Relaxed surfaces of Na3CuF6 (R-3)

Miller indices refer to the conventional cell with roughly a = 11.2 Å, c = 13.4 Å. A slab's termination, or an adsorbate's site, needn't be the most stable one. Unless it was free, the lattice is the bulk crystal's, which may come from another functional.

A (31-42) slab (20 Cu, 120 F and 60 Na atoms, net moment 20 μB), relaxed in r2SCAN+U with the first 77 atoms held:
200
Lattice="7.8885 0 0 -0.5276 24.8146 0 0 0 27.3262" pbc="T T F"
F 7.473 0.06 11.377
F 4.076 6.567 11.391
F 7.001 6.928 11.38
Na 1.628 10.837 11.377
F -0.062 12.341 11.477
F 3.055 19.014 11.632
F 7.369 19.42 11.64
Cu 3.68 4.758 11.727
Na 7.625 4.758 11.727
Cu 3.417 17.166 11.727
Na 7.361 17.166 11.727
Na 0.94 23.408 11.7
Na 5.893 10.924 11.754
F 7.353 14.911 11.814
F 3.778 15.317 11.822
F 6.895 21.99 11.977
F 0.36 2.589 12.074
F 3.285 2.95 12.064
F -0.112 9.457 12.078
Na 5.206 23.494 12.078
F 1.628 16.791 12.193
F 5.447 4.592 12.396
F 3.075 9.453 12.423
F 3.948 21.613 12.531
F 5.612 13.054 12.651
F 5.911 1.637 12.831
Na 1.387 19.969 12.82
Na 5.18 19.445 12.886
Na 3.746 1.019 12.981
Cu 7.691 1.019 12.981
Na 3.483 13.426 12.981
Cu 7.427 13.426 12.981
F 1.582 0.401 13.13
Na 5.579 6.883 13.141
Na 1.786 7.408 13.075
F 1.353 13.799 13.31
F 3.018 5.239 13.43
F 3.89 17.4 13.538
F 1.518 22.261 13.565
F 5.337 10.061 13.768
Na 1.759 3.358 13.883
F 7.077 17.396 13.883
F 3.681 23.903 13.898
F 6.605 24.264 13.887
F 0.07 4.863 13.984
F 3.187 11.536 14.139
F 7.501 11.941 14.147
Cu 3.549 9.687 14.234
Na 7.493 9.687 14.234
Na 1.072 15.929 14.207
Cu 3.285 22.094 14.234
Na 7.229 22.094 14.234
Na 6.025 3.445 14.261
F 7.485 7.433 14.321
F 3.91 7.839 14.329
F 7.027 14.512 14.484
F 0.02 1.978 14.585
Na 5.338 16.016 14.584
F -0.036 19.925 14.581
F 2.889 20.286 14.57
F 1.76 9.313 14.7
F 3.207 1.975 14.93
F 5.052 21.928 14.903
F 4.08 14.135 15.038
F 5.744 5.575 15.158
Na 1.519 12.491 15.326
F 5.515 18.973 15.338
Na 5.311 11.966 15.393
Na 3.615 5.948 15.487
Cu 7.559 5.948 15.487
Na 3.351 18.355 15.487
Cu 7.295 18.355 15.487
F 1.186 17.737 15.636
Na 5.183 24.219 15.648
Na 1.39 24.744 15.581
F 1.485 6.32 15.817
F 2.622 22.576 15.937
F 4.022 11.084 7.598
F 2.842 23.572 7.744
Na 3.888 3.415 7.96
F 1.785 4.192 8.045
Na 3.464 15.76 8.12
Na 1.99 9.634 8.209
F 5.607 16.535 8.219
F 6.114 3.11 8.372
Na 5.2 9.375 8.405
Na 4.794 22.11 8.379
Cu 0.04 3.567 8.464
F 3.542 7.755 8.491
F 3.063 20.356 8.501
Na 1.512 21.956 8.547
F 0.597 1.806 8.647
F 1.763 12.018 8.552
F 1.247 15.351 8.573
Cu 7.331 15.843 8.621
F 3.885 13.781 8.686
F 6.722 14.109 8.708
F 5.101 24.448 8.729
F 3.624 1.499 8.843
F 7.002 7.811 8.761
F -0.109 20.01 8.902
Na 7.534 12.209 9.142
Na 7.225 24.674 9.134
Na 1.74 6.152 9.151
Cu 3.54 12.032 9.161
Na 5.799 18.471 9.282
Na 1.682 18.732 9.322
F 7.219 22.452 9.313
Cu 3.316 24.507 9.306
F 7.523 5.149 9.383
F 0.079 10.069 9.511
F -0.113 17.43 9.533
Na 5.585 6.236 9.586
F 5.339 11.88 9.804
F 3.193 10.333 9.872
F 3.027 17.028 9.894
F 1.497 24.467 9.873
F 4.312 4.331 9.996
F 5.504 20.553 10.062
F 3.592 22.84 10.097
Na 1.968 1.964 10.409
Na 5.417 2.243 10.412
F 1.361 7.956 10.429
Cu 7.457 8.511 10.461
Na 5.329 14.11 10.498
Cu 7.288 20.934 10.462
Na 3.53 8.405 10.601
F 5.654 9.037 10.569
Na 3.42 20.822 10.599
Na 1.702 14.702 10.713
F 1.235 21.25 10.793
F 2.964 12.74 10.88
F 4.346 0.376 11.009
F 1.93 4.978 11.081
F 5.21 17.59 11.305
F 4.008 9.956 16.051
F 1.647 14.787 16.16
F 5.501 2.472 16.306
F 6.974 10.168 16.291
Na 1.309 20.719 16.329
F 3.782 16.399 16.393
F 6.719 16.792 16.382
F -0.364 22.332 16.399
F 3.374 4.051 16.638
F 7.655 4.45 16.606
Na 7.274 14.67 16.62
Na 7.678 2.297 16.688
Cu 3.688 2.203 16.755
Na 1.663 8.357 16.795
Cu 3.447 14.584 16.774
F 4.037 0.344 16.912
Na 5.559 8.51 16.862
Na 5.524 20.771 16.892
F 7.505 0.101 16.987
F 7.197 7.024 17.009
F -0.063 12.61 17.055
F 3.068 12.764 17.133
F -0.379 19.287 17.114
F 1.886 1.904 17.226
F 3.751 7.298 17.205
F 3.266 20.049 17.256
F 5.204 14.519 17.478
F 5.287 23.056 17.703
F 1.306 10.435 17.808
Na 1.606 4.85 17.883
Cu 7.38 10.955 17.945
Na 1.407 16.762 17.897
F 5.57 11.577 18.015
Cu 7.167 23.28 18.007
Na 3.524 10.654 18.074
Na 5.252 16.936 18.101
Na 3.107 22.597 18.1
Na 5.478 4.283 18.211
F 1.121 23.684 18.221
Na 5.701 0.726 18.547
F 2.815 14.994 18.494
F 4.182 2.377 18.568
Na 1.418 13.255 18.658
F 6.863 9.369 18.755
F -0.163 14.997 18.815
F 7.301 2.486 18.898
F 3.228 17.693 18.873
F 7.242 21.675 18.905
F 1.702 7.047 18.964
F 5.234 19.164 18.98
Na 1.156 0.919 19.073
F 3.47 5.264 19.169
Cu 3.521 7.047 19.19
Na 6.094 13.383 19.153
F 7.326 16.892 19.2
Cu 3.442 19.434 19.202
F 7.579 4.402 19.329
Na 7.394 7.325 19.253
Na 7.426 19.589 19.344
F 3.533 8.814 19.419
F -0.153 11.939 19.538
F 6.802 24.358 19.51
F 5.263 6.912 19.59
F 1.714 19.526 19.638
F 3.702 21.105 19.714

A (11-20) slab (8 Cu, 48 F and 24 Na atoms, net moment 8 μB), relaxed in r2SCAN+U with the first 32 atoms held:
80
Lattice="7.8885 0 0 -0.2638 11.0592 0 0 0 26.4773" pbc="T T F"
F 5.911 8.778 11.317
Na 1.759 10.789 11.474
F 6.008 2.284 11.605
Cu -0.066 2.765 11.73
Na 3.878 2.765 11.73
Na 1.467 5.551 11.689
Cu -0.198 8.294 11.73
Na 3.746 8.294 11.73
Na 6.025 11.037 11.771
F 1.749 3.246 11.855
Na 5.733 5.8 11.986
F 1.582 7.811 12.143
F 7.422 4.414 12.578
F 0.02 9.876 12.725
F 3.207 10.03 13.034
F 4.475 4.329 13.242
F 7.133 7.306 13.25
F 0.008 1.97 13.443
F 4.208 6.989 13.423
F 3.583 1.605 13.62
F 2.045 5.375 13.87
F 5.733 0.122 13.957
Na 1.914 2.994 14.245
Na 0 0 14.542
Cu 3.944 0 14.542
Na 5.707 2.557 14.542
Na -0.132 5.53 14.542
Cu 3.812 5.53 14.542
Na 1.918 8.502 14.542
Na 5.711 8.065 14.84
F 1.892 10.937 15.128
F 5.579 5.684 15.214
F 3.506 4.409 7.529
F 4.216 9.814 7.706
F 4.242 1.578 7.888
F 3.29 7.09 8.067
F 1.864 11.011 8.358
F 5.629 5.918 8.507
Na 2.086 8.778 8.497
Cu 3.97 0.065 8.91
Na 2.565 2.893 8.869
Cu 3.805 5.535 8.95
Na 7.713 5.427 8.971
Na -0.223 11.053 9.044
Na 5.088 8.148 9.052
Na 5.712 2.536 9.277
F 5.792 0.217 9.51
F 1.988 5.204 9.485
F 7.69 3.434 9.931
F 4.31 4.019 9.988
F 0.39 9.211 10.138
F 3.368 9.659 10.102
F 3.366 1.224 10.299
F 4.117 6.58 10.523
F 7.5 6.703 10.737
F 0.336 1.085 10.934
F 4.055 9.453 15.48
F 3.409 4.089 15.693
F 0.456 3.928 15.864
F 3.145 6.704 15.892
F 7.137 9.523 15.943
F 0.189 7.041 15.996
F 4.465 0.964 16.105
F 7.525 1.368 16.111
F 5.998 3.369 17.021
Na 1.569 5.526 17.098
F 1.59 8.961 17.208
Na 6.186 0.008 17.268
Na 3.878 2.701 17.28
Cu 7.806 2.793 17.325
Na 3.678 8.285 17.3
Cu 7.681 8.334 17.343
Na 1.224 0.074 17.405
F 5.839 7.739 17.364
F 1.743 2.231 17.534
Na 6.489 5.572 17.452
F 0.196 4.271 18.405
F 0.281 7.003 18.521
F 7.302 9.742 18.488
F 7.237 1.567 18.596
